Relaxed structures from a DFT study of BuOH adsorbed on bare RuO2(110)

They can include metastable forms and reference structures, such as a clean host or a free molecule. Learned potentials proposed many of the starting structures, and made any amorphous part.

A slab (C4H10O73Ru36, net moment 10.1 μB), relaxed in r2SCAN+rVV10 with the first 36 atoms held:
123
Lattice="11.253 0 0 -4.1649 10.4539 0 0 0 30" pbc="T T F"
O 0 0 5
O 8.683 1.742 5
O 6.114 3.484 5
O 3.544 5.227 5
O 0.975 6.969 5
O -1.594 8.711 5
O 2.367 0.725 6.229
Ru 4.341 0.871 6.229
Ru 9.967 0.871 6.229
O 6.316 1.017 6.229
O -0.202 2.467 6.229
Ru 1.772 2.613 6.229
Ru 7.398 2.613 6.229
O 3.747 2.759 6.229
O 8.481 4.21 6.229
Ru -0.797 4.356 6.229
Ru 4.829 4.356 6.229
O 1.177 4.501 6.229
O 5.911 5.952 6.229
Ru 2.26 6.098 6.229
Ru 7.886 6.098 6.229
O -1.392 6.244 6.229
O 3.342 7.694 6.229
Ru -0.31 7.84 6.229
Ru 5.316 7.84 6.229
O 7.29 7.986 6.229
O 0.773 9.436 6.229
Ru -2.879 9.582 6.229
Ru 2.747 9.582 6.229
O 4.721 9.728 6.229
O 0 0 7.457
O 8.683 1.742 7.457
O 6.114 3.484 7.457
O 3.544 5.227 7.457
O 0.975 6.969 7.457
O -1.594 8.711 7.457
O 4.346 0.878 8.102
O 1.775 2.621 8.1
O -0.792 4.361 8.1
O 7.892 6.104 8.102
O 5.32 7.848 8.106
O 2.752 9.588 8.104
Ru 5.636 -0.001 9.328
Ru 3.058 1.748 9.321
Ru 0.491 3.49 9.327
Ru -2.077 5.231 9.322
Ru 6.601 6.974 9.328
Ru 4.03 8.717 9.335
Ru 0.005 0.006 9.414
O 1.978 0.151 9.369
O 6.714 1.6 9.387
Ru 8.688 1.75 9.416
O -0.591 1.894 9.373
O 4.144 3.344 9.386
Ru 6.119 3.49 9.413
O 8.092 3.636 9.369
O 1.574 5.086 9.387
Ru 3.549 5.232 9.416
O 5.522 5.376 9.37
O -0.997 6.828 9.384
Ru 0.978 6.975 9.416
O 2.951 7.119 9.371
O 7.687 8.571 9.387
Ru -1.59 8.717 9.414
O 0.383 8.861 9.367
O 5.116 10.313 9.39
O 4.338 0.87 10.554
O 1.773 2.616 10.569
O -0.795 4.358 10.569
O 7.889 6.095 10.56
O 5.312 7.826 10.566
O 2.729 9.565 10.58
O 0.03 0.033 11.34
O 8.703 1.784 11.344
O 6.135 3.515 11.343
O 3.559 5.249 11.343
O 0.985 6.991 11.344
O -1.569 8.736 11.342
Ru 4.349 0.893 12.401
Ru 1.782 2.632 12.421
Ru -0.783 4.372 12.42
Ru 7.906 6.109 12.412
Ru 5.334 7.862 12.433
O 6.302 1.038 12.53
O 7.308 7.978 12.544
Ru 2.764 9.614 12.464
O 4.732 9.741 12.477
O 2.389 0.761 12.642
Ru 9.979 0.879 12.634
O 3.744 2.762 12.604
O 1.179 4.505 12.612
O 5.947 5.983 12.61
O -1.386 6.243 12.614
O 3.365 7.737 12.605
O 0.792 9.484 12.625
O -0.182 2.502 12.653
Ru 7.4 2.63 12.655
O 8.511 4.238 12.653
Ru 4.844 4.378 12.659
Ru 2.275 6.127 12.652
Ru -0.294 7.867 12.667
Ru -2.864 9.59 12.655
O 8.64 1.677 13.795
O 6.116 3.488 13.779
O 3.558 5.25 13.777
O 0.993 6.998 13.784
O -1.592 8.714 13.785
O 7.073 10.427 13.766
H 5.623 8.542 14.298
H 7.731 0.254 14.642
O 2.959 9.936 14.566
H 4.755 6.99 14.78
H 7.206 6.723 15.039
C 5.348 7.844 15.125
H 2.57 8.086 15.295
C 3.082 8.982 15.647
C 6.658 7.37 15.732
H 7.309 8.209 15.981
C 4.506 8.691 16.08
H 5.028 9.628 16.308
H 2.518 9.394 16.488
H 6.471 6.784 16.634
H 4.428 8.147 17.028

A slab (C4H10O73Ru36, net moment 10.1 μB), relaxed in r2SCAN+rVV10 with the first 36 atoms held:
123
Lattice="11.253 0 0 -4.1649 10.4539 0 0 0 30" pbc="T T F"
O 0 0 5
O 8.683 1.742 5
O 6.114 3.484 5
O 3.544 5.227 5
O 0.975 6.969 5
O -1.594 8.711 5
O 2.367 0.725 6.229
Ru 4.341 0.871 6.229
Ru 9.967 0.871 6.229
O 6.316 1.017 6.229
O -0.202 2.467 6.229
Ru 1.772 2.613 6.229
Ru 7.398 2.613 6.229
O 3.747 2.759 6.229
O 8.481 4.21 6.229
Ru -0.797 4.356 6.229
Ru 4.829 4.356 6.229
O 1.177 4.501 6.229
O 5.911 5.952 6.229
Ru 2.26 6.098 6.229
Ru 7.886 6.098 6.229
O -1.392 6.244 6.229
O 3.342 7.694 6.229
Ru -0.31 7.84 6.229
Ru 5.316 7.84 6.229
O 7.29 7.986 6.229
O 0.773 9.436 6.229
Ru -2.879 9.582 6.229
Ru 2.747 9.582 6.229
O 4.721 9.728 6.229
O 0 0 7.457
O 8.683 1.742 7.457
O 6.114 3.484 7.457
O 3.544 5.227 7.457
O 0.975 6.969 7.457
O -1.594 8.711 7.457
O 4.338 0.863 8.106
O 1.766 2.607 8.102
O -0.803 4.35 8.1
O 7.883 6.09 8.1
O 5.312 7.833 8.102
O 2.742 9.576 8.104
Ru 3.057 1.736 9.328
Ru 0.483 3.48 9.322
Ru 9.167 5.221 9.327
Ru 6.6 6.963 9.321
Ru 4.022 8.712 9.328
Ru 1.463 10.448 9.335
O 1.971 0.14 9.388
O 6.707 1.592 9.37
Ru 8.68 1.736 9.416
O -0.598 1.883 9.384
O 4.136 3.335 9.37
Ru 6.11 3.478 9.416
O 8.085 3.624 9.387
O 1.566 5.074 9.369
Ru 3.539 5.221 9.414
O 5.514 5.367 9.386
O -1.004 6.817 9.373
Ru 0.97 6.961 9.416
O 2.944 7.111 9.387
O 7.68 8.56 9.369
Ru -1.599 8.705 9.414
O 0.378 8.852 9.39
O 5.111 10.303 9.367
Ru 7.083 10.447 9.414
O 4.346 0.885 10.566
O 1.769 2.616 10.56
O -0.8 4.353 10.569
O 7.885 6.095 10.569
O 5.32 7.841 10.554
O 2.764 9.599 10.579
O 8.673 1.719 11.344
O 6.099 3.462 11.343
O 3.523 5.196 11.343
O 0.955 6.926 11.344
O -1.625 8.677 11.34
O 7.062 10.428 11.342
Ru 4.324 0.848 12.433
Ru 1.752 2.601 12.412
Ru -0.813 4.338 12.42
Ru 7.876 6.079 12.421
Ru 5.309 7.818 12.402
O 2.349 0.732 12.543
O 3.356 7.673 12.529
O 0.761 9.424 12.477
Ru 2.728 9.55 12.464
O 6.293 0.973 12.606
O -0.209 2.467 12.615
O 3.71 2.728 12.61
O 8.479 4.205 12.613
O 5.914 5.948 12.604
Ru -0.321 7.831 12.634
O 7.269 7.949 12.642
O 4.701 9.68 12.625
Ru 9.951 0.844 12.667
Ru 7.383 2.584 12.653
Ru 4.814 4.333 12.659
O 1.146 4.472 12.654
Ru 2.258 6.081 12.655
O -1.413 6.208 12.653
Ru -2.896 9.574 12.655
O 8.665 1.712 13.785
O 6.1 3.459 13.778
O 3.541 5.222 13.779
O 1.018 7.034 13.796
O -1.58 8.737 13.766
O 7.085 10.451 13.785
H 4.033 0.165 14.296
H 1.927 8.454 14.639
O 2.534 9.227 14.566
H 4.896 1.718 14.785
H 2.444 1.976 15.04
C 4.305 0.861 15.126
H 7.083 0.624 15.297
C 2.407 10.179 15.648
C 2.993 1.329 15.732
H 2.344 0.486 15.977
C 5.147 0.013 16.079
H 0.462 9.528 16.304
H 2.972 9.768 16.489
H 3.176 1.913 16.637
H 5.223 0.555 17.029

A slab (C4H10O73Ru36, net moment 10.2 μB), relaxed in r2SCAN+rVV10 with the first 36 atoms held:
123
Lattice="11.253 0 0 -4.1649 10.4539 0 0 0 30" pbc="T T F"
O 0 0 5
O 8.683 1.742 5
O 6.114 3.484 5
O 3.544 5.227 5
O 0.975 6.969 5
O -1.594 8.711 5
O 2.367 0.725 6.229
Ru 4.341 0.871 6.229
Ru 9.967 0.871 6.229
O 6.316 1.017 6.229
O -0.202 2.467 6.229
Ru 1.772 2.613 6.229
Ru 7.398 2.613 6.229
O 3.747 2.759 6.229
O 8.481 4.21 6.229
Ru -0.797 4.356 6.229
Ru 4.829 4.356 6.229
O 1.177 4.501 6.229
O 5.911 5.952 6.229
Ru 2.26 6.098 6.229
Ru 7.886 6.098 6.229
O -1.392 6.244 6.229
O 3.342 7.694 6.229
Ru -0.31 7.84 6.229
Ru 5.316 7.84 6.229
O 7.29 7.986 6.229
O 0.773 9.436 6.229
Ru -2.879 9.582 6.229
Ru 2.747 9.582 6.229
O 4.721 9.728 6.229
O 0 0 7.457
O 8.683 1.742 7.457
O 6.114 3.484 7.457
O 3.544 5.227 7.457
O 0.975 6.969 7.457
O -1.594 8.711 7.457
O 4.34 0.868 8.106
O 1.768 2.613 8.102
O -0.799 4.354 8.101
O 7.886 6.094 8.101
O 5.317 7.836 8.102
O 2.745 9.58 8.104
Ru 3.057 1.742 9.326
Ru 0.484 3.483 9.325
Ru 9.17 5.225 9.328
Ru 6.602 6.967 9.323
Ru 4.026 8.713 9.328
Ru 1.466 10.45 9.333
O 1.972 0.144 9.38
O 6.709 1.595 9.377
Ru 8.684 1.74 9.416
O -0.596 1.886 9.378
O 4.138 3.338 9.375
Ru 6.113 3.483 9.415
O 8.088 3.628 9.383
O 1.569 5.077 9.374
Ru 3.542 5.226 9.414
O 5.517 5.372 9.382
O -1.001 6.821 9.379
Ru 0.974 6.964 9.416
O 2.947 7.114 9.38
O 7.682 8.564 9.373
Ru -1.597 8.71 9.413
O 0.38 8.854 9.386
O 5.113 10.306 9.371
Ru 7.086 10.452 9.414
O 4.332 0.878 10.558
O 1.768 2.614 10.567
O -0.799 4.354 10.571
O 7.887 6.097 10.571
O 5.319 7.842 10.558
O 2.77 9.591 10.577
O 8.693 1.738 11.342
O 6.112 3.484 11.341
O 3.534 5.217 11.345
O 0.971 6.939 11.344
O -1.62 8.694 11.339
O 7.076 10.446 11.343
Ru 4.344 0.864 12.421
Ru 1.765 2.61 12.421
Ru -0.803 4.347 12.422
Ru 7.885 6.092 12.423
Ru 5.315 7.831 12.407
O 6.313 0.99 12.539
O 0.763 9.44 12.475
Ru 2.734 9.568 12.461
O 2.371 0.742 12.587
O -0.198 2.478 12.627
Ru 7.393 2.597 12.645
O 3.725 2.743 12.581
O 8.488 4.219 12.628
O 1.156 4.482 12.648
O 5.923 5.961 12.618
O -1.401 6.219 12.639
O 3.362 7.69 12.568
Ru -0.314 7.842 12.624
O 7.274 7.963 12.629
O 4.706 9.694 12.623
Ru 9.96 0.856 12.67
Ru 4.823 4.344 12.658
Ru 2.266 6.092 12.663
Ru -2.89 9.586 12.66
O 0 0.002 13.791
O 8.664 1.715 13.781
O 6.094 3.446 13.773
O 3.545 5.221 13.784
O 1.024 7.049 13.794
O -1.588 8.728 13.761
H 4.832 1.248 14.351
H 1.874 8.536 14.598
O 2.448 9.339 14.582
H -0.123 10.113 14.812
C 4.715 0.46 15.134
H 2.999 2.699 15.16
H 6.854 0.714 15.42
H 2.081 1.198 15.452
C 1.94 10.376 15.46
C 2.788 1.909 15.89
C 4.081 1.213 16.303
H 1.932 9.951 16.468
H 4.792 1.951 16.689
H 2.303 2.382 16.745
H 3.885 0.501 17.11

A slab (C4H10O73Ru36, net moment 4.4 μB), relaxed in rev-vdW-DF2 with the first 36 atoms held:
123
Lattice="11.316 0 0 -4.1882 10.5124 0 0 0 30.168" pbc="T T F"
O 0 0 5.028
O 8.732 1.752 5.028
O 6.148 3.503 5.028
O 3.564 5.256 5.028
O 0.981 7.008 5.028
O -1.603 8.76 5.028
O 2.38 0.729 6.264
Ru 4.365 0.876 6.264
Ru 10.023 0.876 6.264
O 6.351 1.023 6.264
O -0.203 2.481 6.264
Ru 1.782 2.628 6.264
Ru 7.439 2.628 6.264
O 3.768 2.775 6.264
O 8.528 4.234 6.264
Ru -0.802 4.38 6.264
Ru 4.856 4.38 6.264
O 1.184 4.526 6.264
O 5.944 5.985 6.264
Ru 2.273 6.132 6.264
Ru 7.93 6.132 6.264
O -1.4 6.279 6.264
O 3.361 7.737 6.264
Ru -0.312 7.884 6.264
Ru 5.346 7.884 6.264
O 7.331 8.031 6.264
O 0.777 9.489 6.264
Ru -2.895 9.636 6.264
Ru 2.762 9.636 6.264
O 4.747 9.783 6.264
O 0 0 7.499
O 8.732 1.752 7.499
O 6.148 3.503 7.499
O 3.564 5.256 7.499
O 0.981 7.008 7.499
O -1.603 8.76 7.499
O 4.36 0.869 8.162
O 1.775 2.618 8.159
O -0.809 4.372 8.157
O 7.924 6.122 8.158
O 5.344 7.876 8.16
O 2.757 9.63 8.16
O 1.979 0.129 9.444
O 6.748 1.609 9.419
Ru 3.072 1.746 9.374
O -0.608 1.883 9.439
O 4.16 3.361 9.419
Ru 0.484 3.498 9.371
O 8.122 3.635 9.442
O 1.578 5.107 9.415
Ru 9.216 5.249 9.375
O 5.536 5.39 9.443
O -1.006 6.86 9.418
Ru 0.976 7 9.444
Ru 6.637 7.001 9.372
O 2.957 7.143 9.436
O 7.73 8.612 9.42
Ru 4.045 8.76 9.374
O 0.375 8.895 9.437
O 5.144 10.367 9.417
Ru 1.472 10.508 9.377
Ru 8.729 1.745 9.461
Ru 6.141 3.498 9.455
Ru 3.556 5.25 9.463
Ru -1.606 8.751 9.463
Ru 7.124 10.503 9.454
O 4.369 0.885 10.597
O 1.777 2.63 10.599
O -0.81 4.37 10.602
O 7.93 6.126 10.608
O 5.347 7.883 10.589
O 2.779 9.656 10.61
O 8.714 1.716 11.394
O 6.119 3.472 11.389
O 3.54 5.21 11.4
O 0.958 6.959 11.371
O -1.642 8.719 11.399
O 7.1 10.474 11.389
Ru 4.339 0.831 12.487
Ru 1.752 2.598 12.479
Ru -0.83 4.342 12.474
Ru 7.913 6.095 12.487
O 3.355 7.709 12.531
Ru 5.322 7.843 12.462
O 0.764 9.456 12.496
Ru 2.733 9.586 12.517
O 2.362 0.723 12.568
O 6.311 0.96 12.635
O -0.212 2.465 12.622
O 3.719 2.718 12.639
O 8.513 4.216 12.621
O 5.94 5.973 12.61
O 4.713 9.71 12.646
Ru 10.002 0.824 12.704
Ru 7.399 2.587 12.693
Ru 4.829 4.34 12.695
O 1.133 4.483 12.662
Ru 2.216 6.124 12.697
O -1.422 6.221 12.659
Ru -0.297 7.831 12.686
O 7.294 7.971 12.656
Ru -2.915 9.604 12.69
O 8.703 1.709 13.781
O 6.126 3.478 13.827
O 3.536 5.245 13.751
O -1.584 8.757 13.76
O 7.128 10.499 13.816
O 1.045 7.111 13.941
H 4.073 0.183 14.334
O 2.532 9.216 14.611
H 1.91 8.417 14.652
H 4.964 1.713 14.899
H 2.501 2.012 15.122
C 4.346 0.852 15.204
H 7.125 0.54 15.399
C 2.399 10.146 15.714
C 3.028 1.324 15.805
H 2.354 0.482 16.015
C 0.968 10.454 16.135
H 0.418 9.514 16.317
H 2.942 9.701 16.564
H 3.209 1.878 16.739
H 5.23 0.449 17.114

A slab (C4H10O73Ru36, net moment 7.8 μB), relaxed in vdW-DF2 with the first 36 atoms held:
123
Lattice="11.6063 0 0 -4.2956 10.7821 0 0 0 30.942" pbc="T T F"
O 0 0 5.157
O 8.956 1.797 5.157
O 6.306 3.593 5.157
O 3.655 5.391 5.157
O 1.006 7.188 5.157
O -1.644 8.985 5.157
O 2.441 0.748 6.425
Ru 4.477 0.898 6.425
Ru 10.28 0.898 6.425
O 6.514 1.049 6.425
O -0.208 2.545 6.425
Ru 1.828 2.695 6.425
Ru 7.63 2.695 6.425
O 3.865 2.846 6.425
O 8.747 4.342 6.425
Ru -0.822 4.493 6.425
Ru 4.981 4.493 6.425
O 1.214 4.642 6.425
O 6.097 6.139 6.425
Ru 2.331 6.29 6.425
Ru 8.134 6.29 6.425
O -1.436 6.44 6.425
O 3.447 7.936 6.425
Ru -0.32 8.086 6.425
Ru 5.483 8.086 6.425
O 7.519 8.237 6.425
O 0.797 9.732 6.425
Ru -2.969 9.883 6.425
Ru 2.833 9.883 6.425
O 4.869 10.034 6.425
O 0 0 7.691
O 8.956 1.797 7.691
O 6.306 3.593 7.691
O 3.655 5.391 7.691
O 1.006 7.188 7.691
O -1.644 8.985 7.691
O 4.476 0.893 8.371
O 1.824 2.692 8.368
O -0.826 4.489 8.368
O 8.132 6.285 8.367
O 5.48 8.082 8.37
O 2.83 9.879 8.372
Ru 3.153 1.794 9.616
Ru 0.499 3.592 9.618
Ru 9.456 5.388 9.621
Ru 6.809 7.185 9.615
Ru 4.15 8.988 9.623
Ru 1.512 10.777 9.625
O 2.031 0.143 9.677
O 6.922 1.648 9.667
Ru 8.955 1.794 9.701
O -0.619 1.94 9.676
O 4.27 3.445 9.665
Ru 6.303 3.59 9.7
O 8.337 3.736 9.679
O 1.62 5.241 9.667
Ru 3.653 5.387 9.7
O 5.687 5.533 9.677
O -1.031 7.038 9.67
Ru 1.002 7.182 9.701
O 3.035 7.332 9.679
O 7.926 8.836 9.665
Ru -1.648 8.982 9.701
O 0.389 9.127 9.681
O 5.275 10.633 9.665
Ru 7.308 10.778 9.7
O 4.478 0.907 10.876
O 1.825 2.697 10.882
O -0.825 4.49 10.889
O 8.134 6.287 10.889
O 5.487 8.088 10.874
O 2.847 9.897 10.901
O 8.949 1.78 11.681
O 6.294 3.578 11.68
O 3.644 5.366 11.68
O 0.992 7.158 11.683
O -1.668 8.964 11.679
O 7.295 10.765 11.681
Ru 4.467 0.879 12.8
Ru 1.813 2.683 12.802
Ru -0.834 4.479 12.806
Ru 8.126 6.274 12.809
Ru 5.475 8.068 12.788
O 2.439 0.761 12.932
O 3.465 7.926 12.904
O 0.79 9.731 12.867
Ru 2.817 9.855 12.851
Ru 10.266 0.875 13.041
O 6.488 1.008 12.961
O -0.205 2.554 12.974
Ru 7.618 2.672 13.027
O 3.831 2.81 12.973
O 8.754 4.348 12.971
Ru 4.969 4.474 13.031
O 1.184 4.611 12.995
O 6.104 6.148 12.96
Ru 2.326 6.277 13.03
O -1.454 6.404 12.993
Ru -0.326 8.077 13.017
O 7.494 8.198 12.987
Ru -2.982 9.874 13.03
O 4.847 9.983 12.977
O -1.633 8.998 14.148
O 8.936 1.767 14.168
O 6.298 3.576 14.156
O 3.649 5.386 14.153
O 1.048 7.251 14.193
O 7.306 10.779 14.162
H 4.396 0.377 14.845
O 2.648 9.541 15.045
H 2.052 8.766 15.164
H 5.133 1.842 15.58
H 7.37 0.609 15.822
C 4.581 0.925 15.796
H 2.646 1.933 15.764
C 2.571 10.493 16.18
C 3.207 1.246 16.404
H 2.608 0.341 16.53
C 1.145 10.771 16.672
H 0.621 9.822 16.835
H 3.166 10.051 16.981
H 3.324 1.728 17.378
H 5.543 0.457 17.659
